Relaxed structures from a DFT study of an adlayer of CHC on Si-terminated C54-TiSi2(111)

They can include metastable forms and reference structures, such as a clean host or a free molecule. Learned potentials proposed many of the starting structures, and made any amorphous part.

A slab (24 C, 12 H, 48 Si and 24 Ti atoms), relaxed in rev-vdW-DF2 with the first 30 atoms held:
108
Lattice="11.8869 0 0 -3.2621 11.4608 0 0 0 25" pbc="T T F"
Si 0.07 2.651 6
Si 6.014 2.651 6
Si 2.945 6.471 6
Si 8.889 6.471 6
Si -0.123 10.292 6
Si 5.82 10.292 6
Si 3.042 1.896 6.934
Si 8.986 1.896 6.934
Si -0.026 5.716 6.934
Si 5.917 5.716 6.934
Si 2.849 9.536 6.934
Si 8.792 9.536 6.934
Ti 5.072 0.384 7.256
Ti 11.016 0.384 7.256
Ti 2.004 4.204 7.256
Ti 7.947 4.204 7.256
Ti -1.065 8.024 7.256
Ti 4.879 8.024 7.256
Ti -0.968 3.448 8.19
Ti 4.975 3.448 8.19
Ti 1.907 7.269 8.19
Ti 7.85 7.269 8.19
Ti -1.162 11.089 8.19
Ti 4.782 11.089 8.19
Si 1.062 1.936 8.512
Si 7.005 1.936 8.512
Si 3.937 5.757 8.512
Si 9.88 5.757 8.512
Si 0.868 9.577 8.512
Si 6.812 9.577 8.512
Si 4.019 1.193 9.407
Si 9.966 1.23 9.417
Si 6.889 5.033 9.423
Si -2.168 8.822 9.42
Si 0.999 5.042 9.456
Si 3.758 8.855 9.458
Si 8.632 11.102 9.627
Si 2.954 3.421 9.661
Si 8.858 3.491 9.722
Si -0.159 7.285 9.736
Si 5.785 7.298 9.729
Si 2.778 11.094 9.727
Si 0.011 2.717 10.577
Si 5.645 10.237 10.565
Si -0.174 10.362 10.619
Si 5.962 2.696 10.691
Si 8.653 6.444 10.713
Si 2.734 6.468 10.776
Ti 2.027 1.188 11.041
Ti 4.877 5.004 11.031
Ti 8.055 1.205 11.105
Ti -1.056 4.987 11.12
Ti 7.719 8.797 11.1
Ti 1.804 8.836 11.244
Ti 5.004 0.455 11.827
Ti 1.941 4.231 11.845
Ti 10.926 0.395 11.865
Ti 4.594 8.104 11.918
Si -2.287 10.308 11.872
Si 3.902 2.679 12.017
Ti 7.758 4.169 11.964
Ti -1.294 8.042 11.959
Si 9.94 2.785 12.119
Si 0.63 6.513 12.255
Si 6.57 6.594 12.309
C 9.291 5.716 12.515
C 3.45 5.592 12.621
C 0.965 0.543 12.937
C 0.311 4.872 12.946
C 9.012 0.202 13.003
C 3.946 4.302 12.993
C 9.719 4.451 13.026
C 7.572 0.381 13.076
C 8.934 8.716 13.07
Si 6.122 9.834 13.146
C 0.543 8.335 13.165
Si 0.228 10.276 13.242
Si 3.322 10.253 13.268
C 7.93 9.725 13.384
C 2.243 0.244 13.46
Si 6.756 1.998 13.489
Si 0.017 2.065 13.648
Si 8.496 6.988 13.63
C 0.719 3.781 13.736
C 1.888 8.169 13.659
H 9.527 0.83 13.762
C 1.761 11.141 13.901
C 5.14 1.116 14.003
H 4.26 4.139 14.036
Si 3.075 6.767 14.027
C 4.666 9.121 13.974
H 10.02 4.404 14.081
H 8.221 10.511 14.102
H 2.626 0.89 14.266
C 4.621 7.739 14.255
H 4.38 1.706 14.529
H 2.134 8.868 14.489
H 1.268 3.975 14.669
H 5.489 7.266 14.734
C -0.428 1.535 15.352
C 8.789 6.602 15.386
C 2.645 5.842 15.549
C 11.096 1.131 16.444
C 2.404 5.308 16.616
C 8.922 6.35 16.57
H 10.776 0.777 17.404
H 2.178 4.829 17.548
H 9.047 6.127 17.61

A slab (24 C, 12 H, 48 Si and 24 Ti atoms), relaxed in rev-vdW-DF2 with the first 30 atoms held:
108
Lattice="11.8869 0 0 -3.2621 11.4608 0 0 0 25" pbc="T T F"
Si 0.07 2.651 6
Si 6.014 2.651 6
Si 2.945 6.471 6
Si 8.889 6.471 6
Si -0.123 10.292 6
Si 5.82 10.292 6
Si 3.042 1.896 6.934
Si 8.986 1.896 6.934
Si -0.026 5.716 6.934
Si 5.917 5.716 6.934
Si 2.849 9.536 6.934
Si 8.792 9.536 6.934
Ti 5.072 0.384 7.256
Ti 11.016 0.384 7.256
Ti 2.004 4.204 7.256
Ti 7.947 4.204 7.256
Ti -1.065 8.024 7.256
Ti 4.879 8.024 7.256
Ti -0.968 3.448 8.19
Ti 4.975 3.448 8.19
Ti 1.907 7.269 8.19
Ti 7.85 7.269 8.19
Ti -1.162 11.089 8.19
Ti 4.782 11.089 8.19
Si 1.062 1.936 8.512
Si 7.005 1.936 8.512
Si 3.937 5.757 8.512
Si 9.88 5.757 8.512
Si 0.868 9.577 8.512
Si 6.812 9.577 8.512
Si 4.003 1.203 9.422
Si 9.92 1.216 9.415
Si 0.946 4.908 9.373
Si -2.295 8.908 9.381
Si 3.801 8.94 9.444
Si 6.866 5.041 9.476
Si 8.875 3.437 9.645
Si -0.415 7.401 9.577
Si 8.657 11.196 9.649
Si 2.945 3.461 9.755
Si 5.859 7.331 9.776
Si 2.777 11.126 9.807
Si -0.041 2.699 10.535
Si 5.752 10.358 10.591
Si 5.907 2.629 10.656
Si 8.622 6.377 10.699
Si 3.245 6.704 10.661
Si -0.125 10.334 10.674
Ti -1.109 4.957 11.033
Ti 2.021 1.21 11.087
Si 0.996 6.564 11.145
Ti 8.042 1.194 11.237
Ti 4.975 4.982 11.315
Ti 7.704 8.788 11.251
Ti 1.928 8.878 11.362
Ti 7.814 4.133 11.814
Si -2.218 10.22 11.841
Ti 10.993 0.397 11.885
Ti 4.877 0.528 11.881
Ti 1.668 4.228 11.938
Ti 4.823 8.352 11.898
Si 3.839 2.743 12.074
Si 9.983 2.763 12.065
Ti -1.102 7.83 12.104
C 9.278 5.72 12.476
C 3.192 5.495 12.627
C 0.165 5.926 12.63
C 1.01 0.399 12.89
Si 6.361 6.702 12.919
C 9.629 4.417 12.975
C 6.185 4.826 13.043
C 3.68 4.279 13.144
C 9.033 8.681 13.121
Si 0.401 2.272 13.153
C 9.203 0.328 13.293
Si 2.975 7.156 13.324
C 0.402 8.69 13.322
C 7.799 0.566 13.398
C 0.234 4.832 13.398
Si 6.287 9.922 13.393
Si 3.451 10.478 13.354
C 2.293 0.352 13.499
Si 6.762 2.082 13.509
Si 0.292 10.485 13.616
Si 8.58 6.98 13.665
C 8.068 9.625 13.652
C 1.645 8.304 13.828
H 9.823 0.996 13.924
C 6.862 3.919 13.876
C 5.189 1.293 14.043
C 4.715 9.232 14.001
C 1.863 11.319 13.997
H 9.793 4.319 14.053
C 4.553 7.793 14.068
H 8.48 10.521 14.143
H 2.568 1.171 14.183
H 3.976 4.19 14.199
H -0.143 4.678 14.411
H 4.436 1.882 14.579
H 2.087 8.915 14.639
H 7.402 4.246 14.775
H 5.062 7.233 14.87
C 0.3 2.255 15.001
C 8.981 6.546 15.396
C 0.157 2.253 16.213
C 9.222 6.237 16.55
H 0.039 2.24 17.277
H 9.441 5.979 17.567

A slab (32 C, 16 H, 48 Si and 24 Ti atoms), relaxed in rev-vdW-DF2 with the first 30 atoms held:
120
Lattice="11.8869 0 0 -3.2621 11.4608 0 0 0 25" pbc="T T F"
Si 0.07 2.651 6
Si 6.014 2.651 6
Si 2.945 6.471 6
Si 8.889 6.471 6
Si -0.123 10.292 6
Si 5.82 10.292 6
Si 3.042 1.896 6.934
Si 8.986 1.896 6.934
Si -0.026 5.716 6.934
Si 5.917 5.716 6.934
Si 2.849 9.536 6.934
Si 8.792 9.536 6.934
Ti 5.072 0.384 7.256
Ti 11.016 0.384 7.256
Ti 2.004 4.204 7.256
Ti 7.947 4.204 7.256
Ti -1.065 8.024 7.256
Ti 4.879 8.024 7.256
Ti -0.968 3.448 8.19
Ti 4.975 3.448 8.19
Ti 1.907 7.269 8.19
Ti 7.85 7.269 8.19
Ti -1.162 11.089 8.19
Ti 4.782 11.089 8.19
Si 1.062 1.936 8.512
Si 7.005 1.936 8.512
Si 3.937 5.757 8.512
Si 9.88 5.757 8.512
Si 0.868 9.577 8.512
Si 6.812 9.577 8.512
Si 4.023 1.191 9.421
Si 9.969 1.214 9.428
Si 0.944 5.018 9.391
Si 6.87 5.038 9.404
Si -2.16 8.849 9.464
Si 3.839 8.872 9.457
Si -0.184 7.284 9.64
Si 2.906 3.411 9.681
Si 8.859 3.459 9.674
Si 5.793 7.295 9.697
Si 2.776 11.107 9.716
Si 8.682 11.085 9.74
Si -0.072 2.706 10.639
Si 5.907 2.688 10.638
Si 8.714 6.482 10.639
Si 2.914 6.574 10.627
Si -0.214 10.332 10.645
Si 5.737 10.36 10.667
Ti 1.965 1.143 10.998
Ti 4.825 4.949 11.03
Ti -1.086 5.047 11.011
Ti 7.955 1.216 11.072
Ti 7.801 8.807 11.428
Ti 1.871 8.862 11.364
Ti 5.115 0.482 11.839
Ti 11.007 0.536 11.879
Ti 7.762 4.147 11.854
Si 0.867 6.384 11.903
Ti -1.146 7.898 11.933
Ti 4.725 8.109 11.947
Ti 1.937 4.092 11.991
Si 9.778 2.772 12.121
Si 6.624 6.335 12.146
Si 3.728 2.321 12.371
Si -2.077 10.436 12.427
Si 3.896 10.532 12.445
C 0.637 2.276 12.512
C 6.61 2.184 12.565
C 3.82 4.137 12.765
C 7.087 0.935 13.05
C 1.935 1.895 12.991
C 10.383 4.312 13.02
C 6.577 8.042 12.967
C 0.788 8.053 12.988
C 1.962 10.214 12.967
C 7.974 10.224 13.008
C -1.427 5.735 13.254
C 4.902 4.628 13.457
C 7.706 5.679 13.54
C 1.766 5.781 13.502
Si 9.047 6.971 13.634
Si 2.708 7.436 13.607
Si -0.035 3.484 13.812
H -0.594 5.96 13.932
C 7.151 10.835 13.928
C 1.197 10.866 13.903
Si 6.198 3.421 13.989
H 4.84 5.58 14.012
C -0.191 8.309 13.99
H 7.168 0.826 14.143
H 2.072 1.7 14.068
C 5.791 8.221 14.107
Si -0.51 10.126 14.203
C 7.667 4.511 14.265
C 1.346 4.713 14.259
Si 5.489 10.019 14.27
H 4.864 0.082 14.666
H 10.76 0.085 14.692
H 5.626 7.453 14.872
H -0.298 7.636 14.852
H 8.452 4.286 15.001
H 1.883 4.482 15.195
C -0.454 2.596 15.357
C 9.013 7.535 15.376
C 2.674 7.924 15.371
C 5.655 2.48 15.458
C -1.099 10.748 15.822
C 4.848 10.704 15.841
C 5.109 1.956 16.412
C 10.995 2.05 16.353
C 8.914 7.973 16.508
C 2.737 8.154 16.566
C -1.463 11.315 16.837
C 4.499 11.305 16.841
H 4.616 1.46 17.226
H 10.593 1.546 17.209
H 8.848 8.365 17.502
H 2.798 8.378 17.611
H 1.459 0.345 17.726
H 7.433 0.368 17.716

A slab (32 C, 16 H, 48 Si and 24 Ti atoms), relaxed in rev-vdW-DF2 with the first 30 atoms held:
120
Lattice="11.8869 0 0 -3.2621 11.4608 0 0 0 25" pbc="T T F"
Si 0.07 2.651 6
Si 6.014 2.651 6
Si 2.945 6.471 6
Si 8.889 6.471 6
Si -0.123 10.292 6
Si 5.82 10.292 6
Si 3.042 1.896 6.934
Si 8.986 1.896 6.934
Si -0.026 5.716 6.934
Si 5.917 5.716 6.934
Si 2.849 9.536 6.934
Si 8.792 9.536 6.934
Ti 5.072 0.384 7.256
Ti 11.016 0.384 7.256
Ti 2.004 4.204 7.256
Ti 7.947 4.204 7.256
Ti -1.065 8.024 7.256
Ti 4.879 8.024 7.256
Ti -0.968 3.448 8.19
Ti 4.975 3.448 8.19
Ti 1.907 7.269 8.19
Ti 7.85 7.269 8.19
Ti -1.162 11.089 8.19
Ti 4.782 11.089 8.19
Si 1.062 1.936 8.512
Si 7.005 1.936 8.512
Si 3.937 5.757 8.512
Si 9.88 5.757 8.512
Si 0.868 9.577 8.512
Si 6.812 9.577 8.512
Si 3.976 1.217 9.406
Si 9.946 1.193 9.433
Si 0.917 5.022 9.413
Si 6.944 5.05 9.378
Si -2.147 8.836 9.44
Si 3.799 8.876 9.469
Si 8.877 3.442 9.653
Si 2.903 3.466 9.673
Si -0.153 7.283 9.685
Si 5.791 7.288 9.659
Si 8.65 11.07 9.717
Si 2.69 11.133 9.79
Si -0.131 2.669 10.626
Si 5.869 2.655 10.558
Si 2.823 6.552 10.584
Si -0.266 10.316 10.609
Si 5.632 10.303 10.633
Si 8.852 6.542 10.684
Ti 1.947 1.199 11.002
Ti 4.931 5.083 10.973
Ti 7.949 1.178 11.065
Ti -1.032 5.032 11.13
Ti 7.73 8.859 11.224
Ti 1.849 8.864 11.411
Ti 7.785 4.117 11.776
Ti 10.818 0.443 11.893
Ti 4.615 0.554 11.943
Ti 4.775 7.931 11.909
Ti -1.127 8.036 11.928
Ti 2.147 4.148 12.001
Si 0.883 6.378 12.131
Si 6.863 6.421 12.078
Si 9.988 2.954 12.365
Si -2.062 10.466 12.355
Si 3.907 10.512 12.596
Si 4.953 3.028 12.735
C 4.014 4.601 12.762
C 2.827 1.622 12.87
C 1.561 2.235 12.882
C 8.151 2.408 12.876
C 6.673 8.119 12.87
C 8.034 10.089 12.924
C 9.11 1.346 13.034
C 0.751 8.099 12.982
C 2.078 10.281 13.035
C 4.612 5.831 13.174
C -0.894 4.065 13.432
C 7.877 5.692 13.497
C 1.873 5.747 13.612
Si 9.442 6.723 13.731
Si 3.188 7.1 13.676
H 3.274 1.338 13.843
C -1.128 5.389 13.804
H 5.423 5.768 13.917
C 7.348 10.679 13.95
H 9.123 0.91 14.036
C 5.912 8.262 14.017
C 1.251 10.804 14.003
Si 6.837 3.04 14.086
Si 0.629 3.239 14.141
C -0.116 8.283 14.058
Si -0.499 10.087 14.198
Si 5.59 10.037 14.341
C 1.808 4.65 14.438
C 7.721 4.658 14.374
H -0.285 5.812 14.37
H 7.831 11.32 14.703
H 5.832 7.48 14.783
H -0.182 7.615 14.925
H 1.628 11.388 14.857
H 2.585 4.554 15.215
H 8.49 4.561 15.166
C 9.159 7.391 15.428
C 3.146 7.659 15.414
C 6.578 2.09 15.606
C 0.039 2.383 15.647
C -1.092 10.685 15.817
C 5.317 10.428 16.116
C 11.276 1.855 16.532
C 8.85 7.93 16.476
C 2.967 8.087 16.541
C 6.229 1.452 16.582
C -1.354 11.213 16.882
H 10.701 1.359 17.289
C 5.296 10.686 17.306
H 5.933 0.875 17.435
H 8.586 8.414 17.394
H 2.835 8.466 17.533
H 1.657 0.22 17.812
H 5.252 10.904 18.354

A slab (34 C, 17 H, 48 Si and 24 Ti atoms), relaxed in rev-vdW-DF2 with the first 30 atoms held:
123
Lattice="11.8869 0 0 -3.2621 11.4608 0 0 0 25" pbc="T T F"
Si 0.07 2.651 6
Si 6.014 2.651 6
Si 2.945 6.471 6
Si 8.889 6.471 6
Si -0.123 10.292 6
Si 5.82 10.292 6
Si 3.042 1.896 6.934
Si 8.986 1.896 6.934
Si -0.026 5.716 6.934
Si 5.917 5.716 6.934
Si 2.849 9.536 6.934
Si 8.792 9.536 6.934
Ti 5.072 0.384 7.256
Ti 11.016 0.384 7.256
Ti 2.004 4.204 7.256
Ti 7.947 4.204 7.256
Ti -1.065 8.024 7.256
Ti 4.879 8.024 7.256
Ti -0.968 3.448 8.19
Ti 4.975 3.448 8.19
Ti 1.907 7.269 8.19
Ti 7.85 7.269 8.19
Ti -1.162 11.089 8.19
Ti 4.782 11.089 8.19
Si 1.062 1.936 8.512
Si 7.005 1.936 8.512
Si 3.937 5.757 8.512
Si 9.88 5.757 8.512
Si 0.868 9.577 8.512
Si 6.812 9.577 8.512
Si 0.931 5.018 9.431
Si 4.04 1.213 9.461
Si 9.951 1.214 9.496
Si 6.853 5.01 9.458
Si -2.167 8.783 9.506
Si 3.844 8.858 9.451
Si 2.938 3.437 9.701
Si 8.839 3.444 9.725
Si 5.822 7.248 9.667
Si -0.189 7.258 9.75
Si 2.744 11.081 9.759
Si 8.698 11.083 9.826
Si -0.241 10.454 10.374
Si 5.777 2.64 10.544
Si -0.072 2.715 10.505
Si 2.76 6.582 10.52
Si 8.626 6.436 10.553
Si 5.703 10.334 10.628
Ti 7.86 1.192 10.998
Ti 2.013 1.248 11.079
Ti -1.095 4.985 11.134
Ti 4.774 5.12 11.13
Ti 1.615 8.847 11.153
Ti 7.729 8.806 11.204
Ti 4.963 8.009 11.845
Ti 2.054 4.283 11.866
Ti 11.081 0.632 12.04
Ti 7.697 4.189 11.985
Ti -1.453 7.648 12.007
Ti 5.235 0.464 12.098
Si 0.82 6.389 12.325
Si -0.558 10.226 12.622
Si 4.258 10.525 12.572
C 3.13 8.503 12.693
C 7.982 2.241 12.842
C 1.845 2.505 12.804
C 5.672 4.355 12.886
C 9.491 4.546 12.943
C 0.262 8.676 12.955
C 2.558 9.794 13.001
C 0.946 1.385 13.104
Si 3.654 2.349 13.133
Si 0.012 3.078 13.094
C 4.218 4.128 13.133
C 6.622 8.16 13.066
C 7.237 0.977 13.166
C -1.556 5.723 13.175
Si 3.094 6.698 13.201
Si 8.916 10.095 13.177
C 3.521 0.207 13.288
Si 6.162 6.14 13.324
C 8.07 8.178 13.431
Si 6.164 2.602 13.475
Si 9.536 2.797 13.658
Si 8.584 6.284 13.677
C 0.245 7.538 13.685
C 7.291 11.213 13.699
H -0.893 5.612 14.039
H 2.038 9.923 13.963
H 1.17 0.921 14.073
H 3.872 4.592 14.076
H 7.454 0.616 14.194
Si 5.584 9.462 14.167
C 3.877 0.98 14.339
H 8.229 8.467 14.488
H -0.037 7.402 14.738
C 0.122 3.649 14.844
C -2.091 10.099 14.82
C 6.869 10.594 14.816
C 2.822 6.391 14.985
C 5.867 6.221 15.124
C 6.091 2.747 15.298
H 4.031 0.72 15.39
C 9.324 2.41 15.432
C 8.919 6.163 15.491
C 4.45 9.128 15.562
H 7.343 10.59 15.804
C -1.496 10.033 15.885
C 0.161 4.005 16.008
C 2.46 6.102 16.113
C 5.847 6.362 16.332
C 9.163 1.872 16.512
C 5.886 2.887 16.488
C 3.659 9.272 16.478
C 9.286 6.122 16.651
H -0.972 9.976 16.817
H 0.15 4.288 17.04
H 2.212 5.867 17.126
H 2.949 9.331 17.278
H 5.804 6.495 17.393
H 9 1.421 17.47
H 5.747 3.031 17.54
H 9.564 6.069 17.683

A slab (34 C, 17 H, 48 Si and 24 Ti atoms), relaxed in rev-vdW-DF2 with the first 30 atoms held:
123
Lattice="11.8869 0 0 -3.2621 11.4608 0 0 0 25" pbc="T T F"
Si 0.07 2.651 6
Si 6.014 2.651 6
Si 2.945 6.471 6
Si 8.889 6.471 6
Si -0.123 10.292 6
Si 5.82 10.292 6
Si 3.042 1.896 6.934
Si 8.986 1.896 6.934
Si -0.026 5.716 6.934
Si 5.917 5.716 6.934
Si 2.849 9.536 6.934
Si 8.792 9.536 6.934
Ti 5.072 0.384 7.256
Ti 11.016 0.384 7.256
Ti 2.004 4.204 7.256
Ti 7.947 4.204 7.256
Ti -1.065 8.024 7.256
Ti 4.879 8.024 7.256
Ti -0.968 3.448 8.19
Ti 4.975 3.448 8.19
Ti 1.907 7.269 8.19
Ti 7.85 7.269 8.19
Ti -1.162 11.089 8.19
Ti 4.782 11.089 8.19
Si 1.062 1.936 8.512
Si 7.005 1.936 8.512
Si 3.937 5.757 8.512
Si 9.88 5.757 8.512
Si 0.868 9.577 8.512
Si 6.812 9.577 8.512
Si 0.947 5.011 9.406
Si 3.871 8.88 9.422
Si 3.994 1.19 9.468
Si 9.948 1.224 9.5
Si 6.844 5.04 9.454
Si -2.185 8.85 9.459
Si 2.94 3.435 9.709
Si 8.843 3.436 9.704
Si -0.211 7.287 9.662
Si 5.846 7.289 9.729
Si 2.711 11.096 9.669
Si 8.67 11.134 9.812
Si -0.098 2.66 10.521
Si 2.804 6.54 10.497
Si -0.246 10.293 10.523
Si 5.814 2.657 10.56
Si 8.632 6.464 10.556
Si 5.792 10.445 10.662
Ti 1.783 8.792 10.986
Ti -1.065 5.057 11.053
Ti 2.018 1.106 11.152
Ti 7.934 1.34 11.164
Ti 4.79 5.099 11.159
Ti 7.778 8.873 11.183
Ti 2.003 4.314 11.849
Ti 4.942 0.398 11.901
Ti 7.7 4.242 11.852
Ti 4.878 7.923 11.948
Si 0.849 6.54 12.046
Ti -1.384 7.786 12.014
Ti 10.929 0.691 12.119
Si 3.483 10.089 12.108
C 5.095 11.048 12.493
C 9.804 4.29 12.666
Si -2.186 10.426 12.68
C 1.722 2.55 12.771
C 5.744 4.209 12.85
Si -0.293 3.264 12.918
C 7.075 0.338 12.967
C 3.028 8.371 12.951
C 6.64 8.412 13.016
Si 0.201 9.454 12.953
C -0.179 11.287 12.953
C 0.787 1.527 13.104
Si 3.552 2.333 13.082
Si 6.348 2.337 13.076
Si 9.196 2.575 13.148
C 4.316 4.013 13.193
C 10.061 5.644 13.182
Si 6.186 6.04 13.312
Si 2.963 6.512 13.291
C 2.04 9.391 13.313
C 8.042 8.218 13.389
Si 8.507 6.458 13.825
Si 5.956 9.963 13.782
C 3.71 0.704 13.874
H -1.079 5.656 13.989
C -0.479 7.937 13.993
H 7.055 0.337 14.071
H 0.981 1.077 14.088
H 4.028 4.497 14.144
H 8.426 8.902 14.158
H 2.221 10.013 14.21
C 7.167 11.151 14.412
C -2.069 10.377 14.558
C 0.006 3.768 14.675
H 4.19 0.387 14.806
C 10.756 0.747 14.946
C 6.035 2.26 14.896
C 8.892 2.714 14.946
C 5.814 6.105 15.098
C 2.792 6.331 15.109
C -0.195 7.772 15.184
C 4.804 9.752 15.197
H 11.147 1.607 15.46
C 8.821 6.413 15.647
C 0.253 3.98 15.849
C -1.871 10.358 15.762
C 5.567 2.256 16.021
C 8.768 2.979 16.128
H 0.068 7.606 16.209
C 4.066 9.685 16.163
C 2.522 6.204 16.291
C 5.756 6.208 16.309
C 9.127 6.446 16.825
H -1.75 10.329 16.826
H 0.454 4.181 16.881
H 5.2 2.269 17.028
H 3.414 9.601 17.009
H 8.601 3.226 17.156
H 2.348 6.089 17.341
H 5.685 6.31 17.372
H 9.367 6.473 17.868

A slab (48 Si and 24 Ti atoms), relaxed in rev-vdW-DF2 with the first 30 atoms held:
72
Lattice="11.8869 0 0 -3.2621 11.4608 0 0 0 25" pbc="T T F"
Si 0.07 2.651 6
Si 6.014 2.651 6
Si 2.945 6.471 6
Si 8.889 6.471 6
Si -0.123 10.292 6
Si 5.82 10.292 6
Si 3.042 1.896 6.934
Si 8.986 1.896 6.934
Si -0.026 5.716 6.934
Si 5.917 5.716 6.934
Si 2.849 9.536 6.934
Si 8.792 9.536 6.934
Ti 5.072 0.384 7.256
Ti 11.016 0.384 7.256
Ti 2.004 4.204 7.256
Ti 7.947 4.204 7.256
Ti -1.065 8.024 7.256
Ti 4.879 8.024 7.256
Ti -0.968 3.448 8.19
Ti 4.975 3.448 8.19
Ti 1.907 7.269 8.19
Ti 7.85 7.269 8.19
Ti -1.162 11.089 8.19
Ti 4.782 11.089 8.19
Si 1.062 1.936 8.512
Si 7.005 1.936 8.512
Si 3.937 5.757 8.512
Si 9.88 5.757 8.512
Si 0.868 9.577 8.512
Si 6.812 9.577 8.512
Si 3.998 1.211 9.459
Si 9.941 1.211 9.458
Si 0.929 5.032 9.458
Si 6.873 5.032 9.459
Si -2.139 8.851 9.458
Si 3.804 8.852 9.458
Si 2.92 3.454 9.735
Si 8.864 3.453 9.735
Si -0.147 7.273 9.736
Si 5.795 7.273 9.735
Si 2.727 11.094 9.736
Si 8.671 11.094 9.736
Si -0.048 2.703 10.538
Si 5.895 2.703 10.538
Si 2.827 6.524 10.538
Si 8.769 6.523 10.538
Si -0.243 10.343 10.538
Si 5.702 10.344 10.538
Ti 1.993 1.184 11.129
Ti 7.937 1.185 11.128
Ti -1.076 5.005 11.128
Ti 4.867 5.005 11.129
Ti 1.8 8.825 11.129
Ti 7.743 8.825 11.129
Ti 10.867 0.449 11.9
Ti 4.927 0.452 11.9
Ti 1.856 4.269 11.9
Ti 7.802 4.272 11.899
Ti -1.21 8.092 11.9
Ti 4.731 8.09 11.9
Si 3.808 2.752 12.262
Si 9.751 2.752 12.261
Si 0.739 6.572 12.261
Si 6.683 6.572 12.261
Si -2.33 10.393 12.262
Si 3.613 10.392 12.262
Si 0.198 2.606 12.897
Si 6.144 2.608 12.896
Si 3.073 6.427 12.897
Si 9.018 6.429 12.897
Si 0.006 10.249 12.897
Si 5.947 10.249 12.899
